Relaxed structures: NiAl(110) on Ta-ended TaN(10−12) (tungsten carbide structure)

The metal film is strained to fit the substrate, and the learned potential PET-MAD placed it. DFT then relaxed the substrate's upper half and the film's two nearest planes, with the rest of the film rigid.

The substrate's slab alone (28 N and 28 Ta atoms), relaxed in r2SCAN+rVV10:
56
Lattice="-5.2145 2.6183 0 -5.2588 -10.4732 0 0 0 27.4562" pbc="T T F"
N -5.092 -8.918 5.5
N -3.777 -6.3 5.5
N -2.462 -3.681 5.5
N -1.148 -1.063 5.5
Ta -5.295 -7.176 6.269
Ta -3.981 -4.558 6.269
Ta -2.666 -1.94 6.269
Ta -1.351 0.678 6.269
N -7.166 -6.237 6.782
N -5.852 -3.619 6.782
N -4.537 -1 6.782
N -3.222 1.618 6.782
Ta -9.085 -6.913 7.394
Ta -7.77 -4.294 7.394
Ta -6.456 -1.676 7.394
Ta -5.141 0.942 7.394
N -5.872 -8.526 8.01
N -4.557 -5.907 8.01
N -3.243 -3.289 8.01
N -1.928 -0.671 8.01
Ta -6.497 -6.573 8.775
Ta -5.182 -3.955 8.775
Ta -3.867 -1.337 8.775
Ta -2.553 1.282 8.775
N -8.435 -5.6 9.154
N -7.12 -2.982 9.154
N -5.805 -0.364 9.154
N -4.491 2.255 9.154
Ta -5.164 -8.881 9.999
Ta -3.85 -6.263 9.999
Ta -2.535 -3.645 9.999
Ta -1.22 -1.027 9.999
N -7.108 -7.905 10.458
N -5.793 -5.287 10.458
N -4.478 -2.669 10.458
N -3.164 -0.051 10.458
Ta -7.742 -5.948 11.258
Ta -6.427 -3.33 11.258
Ta -5.112 -0.711 11.258
Ta -3.798 1.907 11.258
N -4.473 -7.59 11.678
N -3.159 -4.971 11.678
N -1.844 -2.353 11.678
N -0.529 0.265 11.678
Ta -6.433 -8.244 12.566
Ta -5.119 -5.626 12.566
Ta -3.804 -3.008 12.566
Ta -2.489 -0.389 12.566
N -8.401 -7.256 12.856
N -7.086 -4.638 12.856
N -5.772 -2.019 12.856
N -4.457 0.599 12.856
Ta -9.053 -5.292 13.656
Ta -7.739 -2.673 13.656
Ta -6.424 -0.055 13.656
Ta -5.109 2.563 13.656

The strained film alone (24 Al and 24 Ni atoms), relaxed in r2SCAN+rVV10:
48
Lattice="-5.2145 2.6183 0 -5.2588 -10.4732 0 0 0 27.4562" pbc="T T F"
Al -4.74 -8.583 15.814
Al -7.347 -7.273 15.814
Al -2.987 -5.091 15.814
Al -5.595 -3.782 15.814
Al -1.234 -1.6 15.814
Al -3.842 -0.291 15.814
Ni -5.167 -6.182 16.041
Ni -7.775 -4.873 16.041
Ni -3.414 -2.691 16.041
Ni -6.021 -1.382 16.041
Ni -1.661 0.8 16.041
Ni -4.269 2.109 16.041
Al -3.864 -6.838 17.922
Al -6.471 -5.529 17.922
Al -2.111 -3.347 17.922
Al -4.718 -2.038 17.922
Al -0.358 0.144 17.922
Al -2.965 1.453 17.922
Ni -6.044 -7.929 17.957
Ni -8.651 -6.62 17.957
Ni -4.291 -4.438 17.957
Ni -6.898 -3.129 17.957
Ni -2.538 -0.947 17.957
Ni -5.145 0.362 17.957
Al -4.74 -8.584 19.935
Al -7.347 -7.275 19.935
Ni -5.167 -6.184 19.935
Al -2.987 -5.093 19.935
Ni -7.774 -4.875 19.935
Al -5.594 -3.784 19.935
Ni -3.414 -2.693 19.935
Al -1.234 -1.602 19.935
Ni -6.022 -1.384 19.935
Al -3.842 -0.293 19.935
Ni -1.661 0.798 19.935
Ni -4.269 2.107 19.935
Ni -6.044 -7.929 21.956
Al -3.864 -6.838 21.956
Ni -8.651 -6.62 21.956
Al -6.471 -5.529 21.956
Ni -4.291 -4.438 21.956
Al -2.111 -3.347 21.956
Ni -6.898 -3.129 21.956
Al -4.718 -2.038 21.956
Ni -2.538 -0.947 21.956
Al -0.358 0.144 21.956
Ni -5.145 0.362 21.956
Al -2.965 1.453 21.956
